Relaxed structures: F-43m BeTe(100) on P212121 BaGeO3(001)

8 cells of BeTe(100) on 5 of BaGeO3(001), with [010] along [010]; the film is strained by +1.7% and +1.0% in the plane and −1.1% along its normal. The learned potential PET-MAD placed the film on the substrate, for up to three pairs of terminations. DFT then relaxed up to 6 Å on each side of the interface, with the rest of the substrate held and the rest of the film rigid, and the same atoms of each slab alone.

The interface (30 Ba, 56 Be, 30 Ge, 90 O and 56 Te atoms), relaxed in r2SCAN+rVV10:
262
Lattice="0 5.7 0 -22.9686 0 0 0 0 50.4" pbc="T T F"
O -21.89 5.239 6.909
O -17.296 5.239 6.909
O -12.703 5.239 6.909
O -8.109 5.239 6.909
O -3.515 5.239 6.909
Ba -19.666 1.008 7.312
Ba -15.072 1.008 7.312
Ba -10.478 1.008 7.312
Ba -5.884 1.008 7.312
Ba -1.291 1.008 7.312
O -21.894 2.298 7.84
O -17.3 2.298 7.84
O -12.706 2.298 7.84
O -8.113 2.298 7.84
O -3.519 2.298 7.84
Ge -22.184 3.985 8.023
Ge -17.59 3.985 8.023
Ge -12.997 3.985 8.023
Ge -8.403 3.985 8.023
Ge -3.809 3.985 8.023
O -19.388 4.011 8.362
O -14.794 4.011 8.362
O -10.2 4.011 8.362
O -5.606 4.011 8.362
O -1.013 4.011 8.362
O -21.687 4.425 9.724
O -17.093 4.425 9.724
O -12.5 4.425 9.724
O -7.906 4.425 9.724
O -3.312 4.425 9.724
Ge -19.91 4.561 9.992
Ge -15.316 4.561 9.992
Ge -10.722 4.561 9.992
Ge -6.128 4.561 9.992
Ge -1.535 4.561 9.992
O -19.615 0.567 10.076
O -15.021 0.567 10.076
O -10.428 0.567 10.076
O -5.834 0.567 10.076
O -1.24 0.567 10.076
Ba -21.971 1.796 10.796
Ba -17.378 1.796 10.796
Ba -12.784 1.796 10.796
Ba -8.19 1.796 10.796
Ba -3.597 1.796 10.796
O -19.564 3.496 11.296
O -14.97 3.496 11.296
O -10.376 3.496 11.296
O -5.782 3.496 11.296
O -1.189 3.496 11.296
O -21.799 0.644 13.17
O -17.205 0.644 13.17
O -12.611 0.644 13.17
O -8.018 0.644 13.17
O -3.424 0.644 13.17
Ba -19.415 4.665 13.646
Ba -14.821 4.665 13.646
Ba -10.227 4.665 13.646
Ba -5.633 4.665 13.646
Ba -1.04 4.665 13.646
O -21.773 3.449 14.301
O -17.179 3.449 14.301
O -12.585 3.449 14.301
O -7.992 3.449 14.301
O -3.398 3.449 14.301
Ge -21.481 1.754 14.45
Ge -16.887 1.754 14.45
Ge -12.293 1.754 14.45
Ge -7.7 1.754 14.45
Ge -3.106 1.754 14.45
O -19.697 1.648 14.767
O -15.103 1.648 14.767
O -10.509 1.648 14.767
O -5.915 1.648 14.767
O -1.322 1.648 14.767
O -21.993 1.202 16.092
O -17.4 1.202 16.092
O -12.806 1.202 16.092
O -8.212 1.202 16.092
O -3.618 1.202 16.092
Ge -19.184 1.097 16.409
Ge -14.59 1.097 16.409
Ge -9.997 1.097 16.409
Ge -5.403 1.097 16.409
Ge -0.809 1.097 16.409
O -19.476 5.101 16.558
O -14.882 5.101 16.558
O -10.289 5.101 16.558
O -5.695 5.101 16.558
O -1.101 5.101 16.558
Ba -21.712 3.885 17.212
Ba -17.118 3.885 17.212
Ba -12.524 3.885 17.212
Ba -7.93 3.885 17.212
Ba -3.337 3.885 17.212
O -19.502 2.206 17.689
O -14.908 2.206 17.689
O -10.315 2.206 17.689
O -5.721 2.206 17.689
O -1.127 2.206 17.689
O -22.046 4.992 19.51
O -17.181 5.053 19.511
O -12.711 5.007 19.65
O -3.463 4.891 19.712
O -8.071 4.965 19.668
Ba -1.279 0.932 20.016
Ba -19.608 0.995 19.986
Ba -15.074 1.045 20.031
Ba -5.888 0.978 20.104
Ba -10.527 1.057 20.1
O -21.851 2.166 20.579
O -17.299 2.239 20.57
Ge -17.612 3.916 20.73
O -3.539 2.082 20.802
O -8.172 2.205 20.848
O -12.739 2.252 20.827
Ge -22.224 3.833 20.764
O -19.406 4.028 20.892
Ge -3.756 3.779 20.993
Ge -13.052 3.938 20.955
Ge -8.438 3.904 20.972
O -1.012 3.751 21.222
O -5.542 3.919 21.306
O -14.82 4.033 21.311
O -10.208 4.115 21.296
O -21.677 4.466 22.344
O -17.203 4.491 22.389
O -7.874 4.427 22.613
Ge -19.872 4.455 22.601
O -12.556 4.506 22.599
O -19.546 0.435 22.744
O -3.177 4.195 22.678
O -1.173 0.422 22.781
O -15.151 0.775 22.805
Ge -1.385 4.421 22.84
Ge -15.492 4.79 22.782
O -5.761 0.521 22.944
Ge -6.102 4.542 22.881
Ge -10.803 4.748 22.867
O -10.523 0.737 22.958
Ba -21.799 1.52 23.406
Ba -3.433 1.475 23.66
O -19.62 3.162 23.653
Ba -17.584 1.748 23.775
Ba -8.175 1.672 23.76
Ba -13.007 1.844 23.844
O -5.712 3.384 24.126
O -0.807 3.359 24.11
O -10.378 3.67 24.156
O -15.28 3.911 24.258
Be -0.218 3.715 25.496
Be -5.505 3.734 25.601
Be -10.677 3.848 25.633
Be -15.993 3.996 25.609
Te -18.002 5.153 26.407
Te -12.4 5.208 26.532
Te -21.285 2.509 26.557
Te -6.841 5.376 26.601
Te -1.221 5.507 26.593
Te -15.153 2.148 26.761
Te -3.909 2.494 26.798
Te -9.499 2.283 26.864
Be -19.663 3.846 27.891
Be -16.782 0.878 28.048
Be -22.596 1.057 28.02
Be -11.051 0.91 28.122
Be -5.351 1.006 28.1
Be -13.844 3.78 28.062
Be -8.144 3.872 28.128
Be -2.454 3.961 28.101
Te -21.078 5.298 29.35
Te -18.251 2.387 29.351
Te -12.458 2.376 29.482
Te -6.737 2.436 29.505
Te -1.02 2.471 29.462
Te -15.323 5.201 29.455
Te -9.605 5.242 29.512
Te -3.898 5.316 29.496
Be -19.669 0.993 30.807
Be -16.81 3.802 30.818
Be -22.503 3.867 30.817
Be -13.933 0.972 30.854
Be -8.178 1 30.869
Be -2.428 1.024 30.858
Be -11.045 3.82 30.873
Be -5.291 3.851 30.873
Te -21.095 2.416 32.238
Te -15.353 2.416 32.238
Te -9.611 2.416 32.238
Te -3.869 2.416 32.238
Te -18.224 5.266 32.238
Te -12.482 5.266 32.238
Te -6.74 5.266 32.238
Te -0.998 5.266 32.238
Be -22.531 0.991 33.634
Be -16.789 0.991 33.634
Be -11.046 0.991 33.634
Be -5.304 0.991 33.634
Be -19.66 3.841 33.634
Be -13.918 3.841 33.634
Be -8.175 3.841 33.634
Be -2.433 3.841 33.634
Te -18.224 2.416 35.03
Te -12.482 2.416 35.03
Te -6.74 2.416 35.03
Te -0.998 2.416 35.03
Te -21.095 5.266 35.03
Te -15.353 5.266 35.03
Te -9.611 5.266 35.03
Te -3.869 5.266 35.03
Be -19.66 0.991 36.426
Be -13.918 0.991 36.426
Be -8.175 0.991 36.426
Be -2.433 0.991 36.426
Be -22.531 3.841 36.426
Be -16.789 3.841 36.426
Be -11.046 3.841 36.426
Be -5.304 3.841 36.426
Te -21.095 2.416 37.822
Te -15.353 2.416 37.822
Te -9.611 2.416 37.822
Te -3.869 2.416 37.822
Te -18.224 5.266 37.822
Te -12.482 5.266 37.822
Te -6.74 5.266 37.822
Te -0.998 5.266 37.822
Be -22.531 0.991 39.218
Be -16.789 0.991 39.218
Be -11.046 0.991 39.218
Be -5.304 0.991 39.218
Be -19.66 3.841 39.218
Be -13.918 3.841 39.218
Be -8.175 3.841 39.218
Be -2.433 3.841 39.218
Te -18.232 2.422 40.606
Te -12.49 2.422 40.606
Te -6.748 2.422 40.606
Te -1.006 2.422 40.606
Te -21.084 5.26 40.603
Te -15.342 5.26 40.603
Te -9.6 5.26 40.603
Te -3.858 5.26 40.603
Be -19.66 0.992 42.04
Be -13.918 0.992 42.04
Be -8.176 0.992 42.04
Be -2.434 0.992 42.04
Be -22.531 3.843 42.036
Be -16.789 3.843 42.036
Be -11.047 3.843 42.036
Be -5.305 3.843 42.036
Be -19.663 3.86 43.293
Be -13.921 3.86 43.293
Be -8.178 3.86 43.293
Be -2.436 3.86 43.293
Te -21.222 2.289 43.486
Te -15.48 2.289 43.486
Te -9.738 2.289 43.486
Te -3.995 2.289 43.486
Te -18.083 5.406 43.486
Te -12.341 5.406 43.486
Te -6.599 5.406 43.486
Te -0.857 5.406 43.486

The strained slab of F-43m BeTe(100) alone (56 Be and 56 Te atoms), relaxed in r2SCAN+rVV10:
112
Lattice="0 5.7 0 -22.9686 0 0 0 0 30.24" pbc="T T F"
Be -11.012 3.843 6.632
Be -22.545 3.857 6.605
Te -20.966 2.3 6.66
Te -15.206 2.289 6.66
Te -9.431 2.291 6.664
Te -3.782 2.369 6.66
Be -16.775 3.852 6.659
Te -18.35 5.412 6.659
Te -12.589 5.404 6.664
Te -6.787 5.378 6.657
Te -1.143 5.425 6.667
Be -4.988 4.175 7.307
Be -22.523 0.996 8.129
Be -16.778 1.002 8.133
Be -11.02 1.012 8.129
Be -5.347 1.07 8.092
Be -2.405 3.799 8.108
Be -19.651 3.853 8.129
Be -13.899 3.851 8.132
Be -8.133 3.882 8.121
Te -18.212 2.433 9.548
Te -12.464 2.431 9.548
Te -21.09 5.272 9.546
Te -15.347 5.271 9.548
Te -9.604 5.271 9.546
Te -3.887 5.259 9.537
Te -6.744 2.436 9.571
Te -0.97 2.431 9.555
Be -19.65 1 10.934
Be -13.906 1.002 10.934
Be -8.181 0.992 10.941
Be -2.395 1.03 10.945
Be -22.513 3.853 10.942
Be -16.779 3.851 10.938
Be -11.036 3.854 10.935
Be -5.317 3.837 10.953
Te -21.089 2.423 12.33
Te -15.347 2.423 12.33
Te -9.605 2.423 12.33
Te -3.863 2.423 12.33
Te -18.218 5.273 12.33
Te -12.476 5.273 12.33
Te -6.734 5.273 12.33
Te -0.992 5.273 12.33
Be -22.525 0.998 13.726
Be -16.783 0.998 13.726
Be -11.041 0.998 13.726
Be -5.298 0.998 13.726
Be -19.654 3.848 13.726
Be -13.912 3.848 13.726
Be -8.169 3.848 13.726
Be -2.427 3.848 13.726
Te -18.218 2.423 15.122
Te -12.476 2.423 15.122
Te -6.734 2.423 15.122
Te -0.992 2.423 15.122
Te -21.089 5.273 15.122
Te -15.347 5.273 15.122
Te -9.605 5.273 15.122
Te -3.863 5.273 15.122
Be -19.654 0.998 16.517
Be -13.912 0.998 16.517
Be -8.169 0.998 16.517
Be -2.427 0.998 16.517
Be -22.525 3.848 16.517
Be -16.783 3.848 16.517
Be -11.041 3.848 16.517
Be -5.298 3.848 16.517
Te -21.089 2.423 17.913
Te -15.347 2.423 17.913
Te -9.605 2.423 17.913
Te -3.863 2.423 17.913
Te -18.218 5.273 17.913
Te -12.476 5.273 17.913
Te -6.734 5.273 17.913
Te -0.992 5.273 17.913
Be -22.525 0.998 19.309
Be -16.783 0.998 19.309
Be -11.041 0.998 19.309
Be -5.298 0.998 19.309
Be -19.654 3.848 19.309
Be -13.912 3.848 19.309
Be -8.169 3.848 19.309
Be -2.427 3.848 19.309
Te -18.226 2.43 20.697
Te -12.484 2.43 20.697
Te -6.742 2.43 20.697
Te -1 2.43 20.697
Te -21.078 5.268 20.694
Te -15.336 5.268 20.694
Te -9.594 5.268 20.694
Te -3.852 5.268 20.694
Be -19.654 0.999 22.131
Be -13.912 0.999 22.131
Be -8.17 0.999 22.131
Be -2.428 0.999 22.131
Be -22.525 3.851 22.127
Be -16.783 3.851 22.127
Be -11.041 3.851 22.127
Be -5.299 3.851 22.127
Be -19.657 3.867 23.384
Be -13.915 3.867 23.384
Be -8.172 3.867 23.384
Be -2.43 3.867 23.384
Te -21.216 2.297 23.577
Te -15.474 2.297 23.577
Te -9.732 2.297 23.577
Te -3.99 2.297 23.577
Te -18.077 5.414 23.577
Te -12.335 5.414 23.577
Te -6.593 5.414 23.577
Te -0.851 5.414 23.577

The interface (30 Ba, 56 Be, 30 Ge, 90 O and 56 Te atoms), relaxed in r2SCAN+rVV10:
262
Lattice="0 5.7 0 -22.9686 0 0 0 0 53.76" pbc="T T F"
O -21.89 5.239 7.194
O -17.296 5.239 7.194
O -12.703 5.239 7.194
O -8.109 5.239 7.194
O -3.515 5.239 7.194
Ba -19.666 1.008 7.597
Ba -15.072 1.008 7.597
Ba -10.478 1.008 7.597
Ba -5.884 1.008 7.597
Ba -1.291 1.008 7.597
O -21.894 2.298 8.125
O -17.3 2.298 8.125
O -12.706 2.298 8.125
O -8.113 2.298 8.125
O -3.519 2.298 8.125
Ge -22.184 3.985 8.309
Ge -17.59 3.985 8.309
Ge -12.997 3.985 8.309
Ge -8.403 3.985 8.309
Ge -3.809 3.985 8.309
O -19.388 4.011 8.648
O -14.794 4.011 8.648
O -10.2 4.011 8.648
O -5.606 4.011 8.648
O -1.013 4.011 8.648
O -21.687 4.425 10.009
O -17.093 4.425 10.009
O -12.5 4.425 10.009
O -7.906 4.425 10.009
O -3.312 4.425 10.009
Ge -19.91 4.561 10.277
Ge -15.316 4.561 10.277
Ge -10.722 4.561 10.277
Ge -6.128 4.561 10.277
Ge -1.535 4.561 10.277
O -19.615 0.567 10.361
O -15.021 0.567 10.361
O -10.428 0.567 10.361
O -5.834 0.567 10.361
O -1.24 0.567 10.361
Ba -21.971 1.796 11.082
Ba -17.378 1.796 11.082
Ba -12.784 1.796 11.082
Ba -8.19 1.796 11.082
Ba -3.597 1.796 11.082
O -19.564 3.496 11.581
O -14.97 3.496 11.581
O -10.376 3.496 11.581
O -5.782 3.496 11.581
O -1.189 3.496 11.581
O -21.799 0.644 13.455
O -17.205 0.644 13.455
O -12.611 0.644 13.455
O -8.018 0.644 13.455
O -3.424 0.644 13.455
Ba -19.415 4.665 13.932
Ba -14.821 4.665 13.932
Ba -10.227 4.665 13.932
Ba -5.633 4.665 13.932
Ba -1.04 4.665 13.932
O -21.773 3.449 14.586
O -17.179 3.449 14.586
O -12.585 3.449 14.586
O -7.992 3.449 14.586
O -3.398 3.449 14.586
Ge -21.481 1.754 14.735
Ge -16.887 1.754 14.735
Ge -12.293 1.754 14.735
Ge -7.7 1.754 14.735
Ge -3.106 1.754 14.735
O -19.697 1.648 15.052
O -15.103 1.648 15.052
O -10.509 1.648 15.052
O -5.915 1.648 15.052
O -1.322 1.648 15.052
O -21.993 1.202 16.377
O -17.4 1.202 16.377
O -12.806 1.202 16.377
O -8.212 1.202 16.377
O -3.618 1.202 16.377
Ge -19.184 1.097 16.694
Ge -14.59 1.097 16.694
Ge -9.997 1.097 16.694
Ge -5.403 1.097 16.694
Ge -0.809 1.097 16.694
O -19.476 5.101 16.843
O -14.882 5.101 16.843
O -10.289 5.101 16.843
O -5.695 5.101 16.843
O -1.101 5.101 16.843
Ba -21.712 3.885 17.498
Ba -17.118 3.885 17.498
Ba -12.524 3.885 17.498
Ba -7.93 3.885 17.498
Ba -3.337 3.885 17.498
O -19.502 2.206 17.974
O -14.908 2.206 17.974
O -10.315 2.206 17.974
O -5.721 2.206 17.974
O -1.127 2.206 17.974
O -17.296 5.058 19.842
O -12.683 5.052 19.836
O -8.084 5.055 19.848
O -21.899 5.07 19.851
O -3.513 5.068 19.855
Ba -19.701 1.046 20.342
Ba -15.103 1.04 20.331
Ba -10.488 1.038 20.329
Ba -5.891 1.044 20.341
Ba -1.314 1.05 20.345
O -21.934 2.288 21.044
O -17.34 2.269 21.045
O -12.73 2.261 21.051
O -8.128 2.268 21.063
O -3.544 2.288 21.057
Ge -22.23 3.99 21.148
Ge -17.639 3.973 21.132
Ge -13.031 3.964 21.12
Ge -8.424 3.973 21.139
Ge -3.841 3.99 21.154
O -19.413 4.109 21.42
O -14.812 4.086 21.383
O -10.209 4.082 21.398
O -5.62 4.101 21.448
O -1.035 4.12 21.455
O -12.512 4.526 22.75
O -21.695 4.534 22.78
O -17.1 4.521 22.76
O -7.922 4.528 22.777
O -3.326 4.542 22.789
Ge -15.304 4.547 23.07
Ge -19.899 4.576 23.113
Ge -10.719 4.56 23.072
Ge -6.128 4.596 23.124
Ge -1.531 4.604 23.141
O -15.005 0.536 23.239
O -10.414 0.552 23.225
O -5.842 0.592 23.249
O -19.616 0.568 23.27
O -1.253 0.599 23.274
Ba -17.383 1.815 23.816
Ba -12.775 1.799 23.8
Ba -8.185 1.842 23.815
Ba -21.989 1.87 23.817
Ba -3.601 1.888 23.822
O -19.582 3.344 24.249
O -14.997 3.311 24.207
O -10.439 3.345 24.239
O -5.842 3.396 24.305
O -1.23 3.39 24.301
Te -21.392 5.322 26.677
Te -4.239 5.322 26.659
Te -15.676 5.439 26.665
Te -10 5.441 26.652
Be -20.457 0.814 28.385
Be -9.021 0.825 28.417
Be -3.255 0.784 28.377
Be -14.736 0.851 28.419
Be -22.602 4.412 28.377
Be -5.387 4.399 28.383
Be -16.8 4.474 28.397
Be -11.065 4.462 28.402
Te -21.526 2.616 29.629
Te -4.303 2.606 29.626
Te -18.632 5.495 29.631
Te -12.896 5.501 29.634
Te -7.168 5.489 29.63
Te -1.419 5.481 29.624
Te -10.037 2.647 29.653
Te -15.775 2.656 29.652
Be -20.061 4.038 31.035
Be -2.84 4.027 31.035
Be -17.225 1.236 31.058
Be -11.487 1.234 31.06
Be -5.745 1.216 31.055
Be -0.001 1.216 31.053
Be -8.574 4.045 31.056
Be -14.31 4.056 31.055
Te -18.648 2.638 32.45
Te -1.419 2.631 32.446
Te -21.512 5.478 32.427
Te -15.772 5.49 32.434
Te -10.03 5.487 32.434
Te -4.286 5.475 32.427
Te -12.904 2.639 32.456
Te -7.158 2.633 32.452
Be -20.079 1.209 33.832
Be -14.337 1.209 33.832
Be -8.595 1.209 33.832
Be -2.853 1.209 33.832
Be -22.95 4.059 33.832
Be -17.208 4.059 33.832
Be -11.466 4.059 33.832
Be -5.724 4.059 33.832
Te -21.515 2.634 35.228
Te -15.773 2.634 35.228
Te -10.03 2.634 35.228
Te -4.288 2.634 35.228
Te -18.644 5.484 35.228
Te -12.902 5.484 35.228
Te -7.159 5.484 35.228
Te -1.417 5.484 35.228
Be -22.95 1.209 36.624
Be -17.208 1.209 36.624
Be -11.466 1.209 36.624
Be -5.724 1.209 36.624
Be -20.079 4.059 36.624
Be -14.337 4.059 36.624
Be -8.595 4.059 36.624
Be -2.853 4.059 36.624
Te -18.644 2.634 38.02
Te -12.902 2.634 38.02
Te -7.159 2.634 38.02
Te -1.417 2.634 38.02
Te -21.515 5.484 38.02
Te -15.773 5.484 38.02
Te -10.03 5.484 38.02
Te -4.288 5.484 38.02
Be -20.079 1.209 39.416
Be -14.337 1.209 39.416
Be -8.595 1.209 39.416
Be -2.853 1.209 39.416
Be -22.95 4.059 39.416
Be -17.208 4.059 39.416
Be -11.466 4.059 39.416
Be -5.724 4.059 39.416
Te -21.515 2.634 40.812
Te -15.773 2.634 40.812
Te -10.03 2.634 40.812
Te -4.288 2.634 40.812
Te -18.644 5.484 40.812
Te -12.902 5.484 40.812
Te -7.159 5.484 40.812
Te -1.417 5.484 40.812
Be -22.931 1.23 42.203
Be -17.189 1.23 42.203
Be -11.446 1.23 42.203
Be -5.704 1.23 42.203
Be -20.104 4.041 42.2
Be -14.362 4.041 42.2
Be -8.62 4.041 42.2
Be -2.878 4.041 42.2
Te -18.647 2.635 43.608
Te -12.905 2.635 43.608
Te -7.162 2.635 43.608
Te -1.42 2.635 43.608
Te -21.516 5.483 43.619
Te -15.774 5.483 43.619
Te -10.032 5.483 43.619
Te -4.29 5.483 43.619
Be -19.685 0.813 44.84
Be -13.943 0.813 44.84
Be -8.201 0.813 44.84
Be -2.458 0.813 44.84
Be -17.61 4.452 44.837
Be -11.867 4.452 44.837
Be -6.125 4.452 44.837
Be -0.383 4.452 44.837
Te -18.65 5.479 46.586
Te -12.907 5.479 46.586
Te -7.165 5.479 46.586
Te -1.423 5.479 46.586

The strained slab of F-43m BeTe(100) alone (56 Be and 56 Te atoms), relaxed in r2SCAN+rVV10:
112
Lattice="0 5.7 0 -22.9686 0 0 0 0 33.6" pbc="T T F"
Te -21.516 5.499 6.832
Te -15.772 5.5 6.83
Te -10.031 5.501 6.829
Te -4.29 5.5 6.83
Be -20.464 0.837 8.562
Be -14.721 0.838 8.561
Be -8.981 0.839 8.56
Be -3.239 0.839 8.561
Be -22.562 4.456 8.563
Be -16.818 4.456 8.562
Be -11.077 4.457 8.56
Be -5.336 4.457 8.561
Te -21.512 2.647 9.81
Te -15.769 2.648 9.81
Te -10.028 2.649 9.809
Te -4.286 2.648 9.809
Te -18.641 5.497 9.801
Te -12.899 5.497 9.801
Te -7.158 5.499 9.8
Te -1.416 5.498 9.801
Be -17.225 1.24 11.222
Be -11.483 1.241 11.221
Be -5.742 1.241 11.222
Be 0.001 1.24 11.222
Be -20.057 4.055 11.223
Be -14.315 4.056 11.223
Be -8.573 4.056 11.222
Be -2.832 4.056 11.223
Te -18.641 2.648 12.619
Te -12.899 2.648 12.619
Te -7.158 2.648 12.619
Te -1.415 2.648 12.619
Te -21.513 5.498 12.598
Te -15.771 5.498 12.598
Te -10.028 5.498 12.598
Te -4.287 5.499 12.598
Be -20.077 1.224 13.998
Be -14.335 1.224 13.998
Be -8.593 1.224 13.998
Be -2.851 1.224 13.998
Be -22.948 4.074 13.998
Be -17.206 4.074 13.998
Be -11.464 4.074 13.998
Be -5.722 4.074 13.998
Te -21.513 2.649 15.394
Te -15.771 2.649 15.394
Te -10.029 2.649 15.394
Te -4.286 2.649 15.394
Te -18.642 5.499 15.394
Te -12.9 5.499 15.394
Te -7.157 5.499 15.394
Te -1.415 5.499 15.394
Be -22.948 1.224 16.79
Be -17.206 1.224 16.79
Be -11.464 1.224 16.79
Be -5.722 1.224 16.79
Be -20.077 4.074 16.79
Be -14.335 4.074 16.79
Be -8.593 4.074 16.79
Be -2.851 4.074 16.79
Te -18.642 2.649 18.186
Te -12.9 2.649 18.186
Te -7.157 2.649 18.186
Te -1.415 2.649 18.186
Te -21.513 5.499 18.186
Te -15.771 5.499 18.186
Te -10.029 5.499 18.186
Te -4.286 5.499 18.186
Be -20.077 1.224 19.582
Be -14.335 1.224 19.582
Be -8.593 1.224 19.582
Be -2.851 1.224 19.582
Be -22.948 4.074 19.582
Be -17.206 4.074 19.582
Be -11.464 4.074 19.582
Be -5.722 4.074 19.582
Te -21.513 2.649 20.978
Te -15.771 2.649 20.978
Te -10.029 2.649 20.978
Te -4.286 2.649 20.978
Te -18.642 5.499 20.978
Te -12.9 5.499 20.978
Te -7.157 5.499 20.978
Te -1.415 5.499 20.978
Be -22.929 1.245 22.369
Be -17.187 1.245 22.369
Be -11.444 1.245 22.369
Be -5.702 1.245 22.369
Be -20.102 4.056 22.366
Be -14.36 4.056 22.366
Be -8.618 4.056 22.366
Be -2.876 4.056 22.366
Te -18.645 2.65 23.774
Te -12.903 2.65 23.774
Te -7.161 2.65 23.774
Te -1.419 2.65 23.774
Te -21.515 5.498 23.786
Te -15.772 5.498 23.786
Te -10.03 5.498 23.786
Te -4.288 5.498 23.786
Be -19.683 0.828 25.006
Be -13.941 0.828 25.006
Be -8.199 0.828 25.006
Be -2.457 0.828 25.006
Be -17.608 4.467 25.003
Be -11.865 4.467 25.003
Be -6.123 4.467 25.003
Be -0.381 4.467 25.003
Te -18.648 5.494 26.752
Te -12.906 5.494 26.752
Te -7.163 5.494 26.752
Te -1.421 5.494 26.752
